Relaxed surfaces of Mn2Tl3As2 (I4/mmm)

Miller indices refer to the conventional cell with roughly a = 4.2 Å, c = 19.1 Å. A slab's termination, or an adsorbate's site, needn't be the most stable one. Unless it was free, the lattice is the bulk crystal's, which may come from another functional.

A (001) slab (4 As, 4 Mn and 6 Tl atoms), relaxed in r2SCAN with the first 6 atoms held:
14
Lattice="4.1758 0 0 0 4.1758 0 0 0 31.9774" pbc="T T F"
Tl 2.088 2.088 13.079
Tl 0 0 15.019
Tl 2.088 2.088 16.959
As 0 0 18.432
Mn 2.088 0 19.898
Mn 0 2.088 19.898
Tl 0 0 7.227
As 2.088 2.088 8.674
Mn 2.088 0 10.149
Mn 0 2.088 10.149
As 0 0 11.613
As 2.088 2.088 21.37
Tl 0 0 22.811
Tl 2.088 2.088 24.436

A (001) slab (8 As, 8 Mn and 12 Tl atoms, net moment 0.2 μB), relaxed in r2SCAN with the first 14 atoms held:
28
Lattice="4.1758 0 0 0 8.3516 0 0 0 33.9172" pbc="T T F"
Tl 2.088 2.088 13.079
Tl 2.088 6.264 13.079
Tl 0 0 15.019
Tl 0 4.176 15.019
Tl 2.088 2.088 16.959
Tl 2.088 6.264 16.959
As 0 0 18.432
As 0 4.176 18.432
Mn 2.088 0 19.898
Mn 0 2.088 19.898
Mn 2.088 4.176 19.898
Mn 0 6.264 19.898
As 2.088 2.088 21.364
As 2.088 6.264 21.364
Tl 0 0 7.266
As 2.088 2.005 8.802
As 2.088 6.347 8.802
Mn 2.088 4.176 10.096
Mn 0 2.062 10.213
Mn 0 6.289 10.213
Mn 2.088 0 10.316
As 0 4.176 11.625
As 0 0 11.765
Tl 0 0 22.642
Tl 0 4.176 22.692
Tl 2.088 2.374 24.644
Tl 2.088 5.978 24.644
Tl 0 0 25.767
